Relaxed structures: Pt(001) on YF3(001) (β-YF3 structure)

The metal film is strained to fit the substrate, and the learned potential PET-MAD placed it. DFT then relaxed the substrate's upper half and the film's two nearest planes, with the rest of the film rigid.

The interface (72 F, 68 Pt and 24 Y atoms), relaxed in r2SCAN+rVV10:
164
Lattice="6.3644 0 0 0 20.5152 0 0 0 27.2981" pbc="T T F"
F 2.522 0.232 5.5
F 2.521 3.184 5.501
F 2.522 7.071 5.5
F 2.521 10.023 5.501
F 2.522 13.909 5.5
F 2.521 16.861 5.501
F 0.271 5.128 6.167
F 0.271 11.967 6.167
F 0.271 18.805 6.167
Y 3.981 1.709 6.3
Y 3.981 8.547 6.3
Y 3.981 15.386 6.3
Y 2.377 5.128 6.665
Y 2.377 11.966 6.665
Y 2.377 18.805 6.665
F 6.081 1.709 6.825
F 6.081 8.548 6.825
F 6.081 15.386 6.825
F 4.338 3.858 6.897
F 4.338 6.398 6.897
F 4.338 10.697 6.897
F 4.338 13.237 6.897
F 4.338 17.535 6.897
F 4.338 20.075 6.897
F 1.156 3.779 8.04
F 1.156 6.478 8.039
F 1.156 10.618 8.04
F 1.156 13.316 8.039
F 1.156 17.456 8.04
F 1.156 20.155 8.039
F 3.018 1.71 8.199
Y 5.627 5.129 8.245
F 3.018 8.548 8.199
Y 5.627 11.967 8.245
F 3.018 15.386 8.199
Y 5.627 18.805 8.245
Y 0.832 1.71 8.853
Y 0.832 8.548 8.853
Y 0.832 15.386 8.853
F 3.321 5.129 8.955
F 3.321 11.967 8.955
F 3.321 18.806 8.955
F 5.308 0.432 9.094
F 5.308 2.987 9.094
F 5.308 7.271 9.094
F 5.308 9.825 9.094
F 5.308 14.109 9.094
F 5.308 16.664 9.094
F 2.16 3.001 10.248
F 2.166 7.27 10.245
F 2.165 9.827 10.247
F 2.175 14.094 10.246
F 2.165 0.437 10.263
F 2.165 16.663 10.259
F 0.22 5.123 10.407
F 0.236 11.96 10.412
F 0.254 18.805 10.401
Y 4.036 1.709 10.536
Y 4.04 8.551 10.543
Y 4.037 15.392 10.55
Y 2.438 5.14 11.026
Y 2.456 11.969 11.033
F 6.262 1.74 11.112
F 6.262 8.534 11.131
F 6.274 15.355 11.098
Y 2.471 18.814 11.092
F 4.346 17.523 11.239
F 4.281 3.868 11.33
F 4.311 6.418 11.336
F 4.317 10.681 11.318
F 4.308 13.233 11.347
F 4.367 20.123 11.278
F 3.015 1.709 12.497
F 1.275 3.894 12.519
F 1.236 6.386 12.499
F 3.018 8.55 12.493
F 1.271 10.701 12.515
F 1.29 13.201 12.529
F 3.001 15.393 12.501
F 1.228 17.551 12.508
F 1.183 20.084 12.514
Y 5.643 5.105 12.647
Y 5.617 18.776 12.633
Y 5.673 11.947 12.651
Y 0.939 1.731 13.087
Y 0.949 8.545 13.112
Y 0.914 15.395 13.087
F 3.514 18.83 13.236
F 5.495 16.705 13.445
F 5.522 3.063 13.482
F 3.607 5.223 13.545
F 5.557 9.863 13.539
F 3.654 11.879 13.526
F 5.567 14 13.523
F 5.516 0.408 13.578
F 5.55 7.135 13.604
Pt 5.109 0.561 15.722
Pt 2.932 5.448 15.652
Pt 3.518 11.581 15.704
Pt 2.6 19.989 15.723
Pt 4.272 3.112 15.843
Pt 0.504 4.292 15.829
Pt 6.085 6.832 15.81
Pt 2.184 8.007 15.817
Pt 4.691 9.153 15.834
Pt 3.908 17.63 15.842
Pt 1.738 1.963 15.894
Pt 1.019 10.377 15.887
Pt 6.29 12.783 15.882
Pt 2.446 14.033 15.855
Pt 5.062 15.204 15.854
Pt 1.342 16.426 15.88
Pt 0.161 18.801 15.864
Pt 0.932 0.137 17.733
Pt 6.178 2.519 17.73
Pt 5.085 4.972 17.707
Pt 1.395 6.161 17.747
Pt 4.009 7.345 17.714
Pt 5.475 10.994 17.738
Pt 4.353 13.388 17.737
Pt 3.598 1.31 17.774
Pt 2.495 3.762 17.781
Pt 0.26 8.584 17.788
Pt 2.912 9.803 17.762
Pt 1.776 12.206 17.779
Pt 0.608 14.618 17.784
Pt 3.241 15.825 17.775
Pt 5.826 17.02 17.768
Pt 2.097 18.254 17.773
Pt 4.686 19.429 17.767
Pt 5.502 0.742 19.687
Pt 1.758 1.949 19.687
Pt 4.379 3.155 19.687
Pt 0.635 4.362 19.687
Pt 3.256 5.569 19.687
Pt 5.876 6.776 19.687
Pt 2.133 7.982 19.687
Pt 4.753 9.189 19.687
Pt 1.009 10.396 19.687
Pt 3.63 11.603 19.687
Pt 6.251 12.81 19.687
Pt 2.507 14.016 19.687
Pt 5.127 15.223 19.687
Pt 1.384 16.43 19.687
Pt 4.004 17.637 19.687
Pt 0.261 18.843 19.687
Pt 2.881 20.05 19.687
Pt 1.01 0.138 21.65
Pt 3.63 1.345 21.65
Pt 6.251 2.552 21.65
Pt 2.507 3.759 21.65
Pt 5.128 4.966 21.65
Pt 1.384 6.172 21.65
Pt 4.004 7.379 21.65
Pt 0.261 8.586 21.65
Pt 2.881 9.793 21.65
Pt 5.502 10.999 21.65
Pt 1.758 12.206 21.65
Pt 4.379 13.413 21.65
Pt 0.635 14.62 21.65
Pt 3.256 15.827 21.65
Pt 5.876 17.033 21.65
Pt 2.133 18.24 21.65
Pt 4.753 19.447 21.65

The substrate's slab alone (72 F and 24 Y atoms), relaxed in r2SCAN+rVV10:
96
Lattice="6.3644 0 0 0 20.5152 0 0 0 27.2981" pbc="T T F"
F 2.522 0.232 5.5
F 2.521 3.184 5.501
F 2.522 7.071 5.5
F 2.521 10.023 5.501
F 2.522 13.909 5.5
F 2.521 16.861 5.501
F 0.271 5.128 6.167
F 0.271 11.967 6.167
F 0.271 18.805 6.167
Y 3.981 1.709 6.3
Y 3.981 8.547 6.3
Y 3.981 15.386 6.3
Y 2.377 5.128 6.665
Y 2.377 11.966 6.665
Y 2.377 18.805 6.665
F 6.081 1.709 6.825
F 6.081 8.548 6.825
F 6.081 15.386 6.825
F 4.338 3.858 6.897
F 4.338 6.398 6.897
F 4.338 10.697 6.897
F 4.338 13.237 6.897
F 4.338 17.535 6.897
F 4.338 20.075 6.897
F 1.156 3.779 8.04
F 1.156 6.478 8.039
F 1.156 10.618 8.04
F 1.156 13.316 8.039
F 1.156 17.456 8.04
F 1.156 20.155 8.039
F 3.018 1.71 8.199
Y 5.627 5.129 8.245
F 3.018 8.548 8.199
Y 5.627 11.967 8.245
F 3.018 15.386 8.199
Y 5.627 18.805 8.245
Y 0.832 1.71 8.853
Y 0.832 8.548 8.853
Y 0.832 15.386 8.853
F 3.321 5.129 8.955
F 3.321 11.967 8.955
F 3.321 18.806 8.955
F 5.308 0.432 9.094
F 5.308 2.987 9.094
F 5.308 7.271 9.094
F 5.308 9.825 9.094
F 5.308 14.109 9.094
F 5.308 16.664 9.094
F 2.146 0.429 10.251
F 2.146 2.99 10.251
F 2.146 7.268 10.251
F 2.146 9.828 10.251
F 2.146 14.106 10.251
F 2.146 16.666 10.251
F 0.238 5.129 10.382
F 0.238 11.968 10.382
F 0.238 18.806 10.382
Y 3.988 1.71 10.508
Y 3.988 8.548 10.508
Y 3.988 15.386 10.508
F 6.201 1.709 11.141
Y 2.464 5.129 11.101
F 6.201 8.548 11.141
Y 2.464 11.967 11.101
F 6.201 15.386 11.141
Y 2.464 18.806 11.101
F 4.366 3.786 11.297
F 4.366 6.472 11.297
F 4.366 10.625 11.297
F 4.366 13.31 11.297
F 4.366 17.463 11.297
F 4.366 20.148 11.297
F 2.905 1.71 12.525
F 1.178 3.856 12.461
F 1.178 6.401 12.461
F 2.905 8.548 12.525
F 1.178 10.694 12.461
F 1.178 13.24 12.461
F 2.905 15.386 12.525
F 1.178 17.533 12.461
F 1.178 20.078 12.461
Y 5.582 5.128 12.679
Y 5.582 11.967 12.679
Y 5.582 18.805 12.679
Y 0.797 1.709 13.042
Y 0.797 8.548 13.042
Y 0.797 15.386 13.042
F 3.479 5.129 13.18
F 3.479 11.967 13.18
F 3.479 18.806 13.18
F 5.708 0.233 13.842
F 5.707 3.186 13.842
F 5.708 7.071 13.842
F 5.707 10.024 13.842
F 5.708 13.91 13.842
F 5.707 16.862 13.842

The strained film alone (68 Pt atoms), relaxed in r2SCAN+rVV10:
68
Lattice="6.3644 0 0 0 20.5152 0 0 0 27.2981" pbc="T T F"
Pt 5.388 0.602 16.184
Pt 1.645 1.809 16.184
Pt 4.265 3.016 16.184
Pt 0.521 4.223 16.184
Pt 3.142 5.43 16.184
Pt 5.763 6.636 16.184
Pt 2.019 7.843 16.184
Pt 4.639 9.05 16.184
Pt 0.896 10.257 16.184
Pt 3.516 11.463 16.184
Pt 6.137 12.67 16.184
Pt 2.393 13.877 16.184
Pt 5.014 15.084 16.184
Pt 1.27 16.291 16.184
Pt 3.891 17.497 16.184
Pt 0.147 18.704 16.184
Pt 2.768 19.911 16.184
Pt 0.897 0 18.09
Pt 3.517 1.207 18.09
Pt 6.138 2.414 18.09
Pt 2.394 3.621 18.09
Pt 5.015 4.828 18.09
Pt 1.271 6.034 18.09
Pt 3.892 7.241 18.09
Pt 0.148 8.448 18.09
Pt 2.769 9.655 18.09
Pt 5.389 10.861 18.09
Pt 1.645 12.068 18.09
Pt 4.266 13.275 18.09
Pt 0.522 14.482 18.09
Pt 3.143 15.688 18.09
Pt 5.763 16.895 18.09
Pt 2.02 18.102 18.09
Pt 4.64 19.309 18.09
Pt 5.391 0.606 20.018
Pt 1.647 1.813 20.018
Pt 4.268 3.02 20.018
Pt 0.524 4.226 20.018
Pt 3.145 5.433 20.018
Pt 5.766 6.64 20.018
Pt 2.022 7.847 20.018
Pt 4.642 9.054 20.018
Pt 0.899 10.26 20.018
Pt 3.519 11.467 20.018
Pt 6.14 12.674 20.018
Pt 2.396 13.881 20.018
Pt 5.017 15.087 20.018
Pt 1.273 16.294 20.018
Pt 3.894 17.501 20.018
Pt 0.15 18.708 20.018
Pt 2.771 19.915 20.018
Pt 0.899 0.003 21.981
Pt 3.519 1.209 21.981
Pt 6.14 2.416 21.981
Pt 2.396 3.623 21.981
Pt 5.017 4.83 21.981
Pt 1.273 6.037 21.981
Pt 3.894 7.243 21.981
Pt 0.15 8.45 21.981
Pt 2.771 9.657 21.981
Pt 5.391 10.864 21.981
Pt 1.647 12.07 21.981
Pt 4.268 13.277 21.981
Pt 0.524 14.484 21.981
Pt 3.145 15.691 21.981
Pt 5.766 16.898 21.981
Pt 2.022 18.104 21.981
Pt 4.643 19.311 21.981
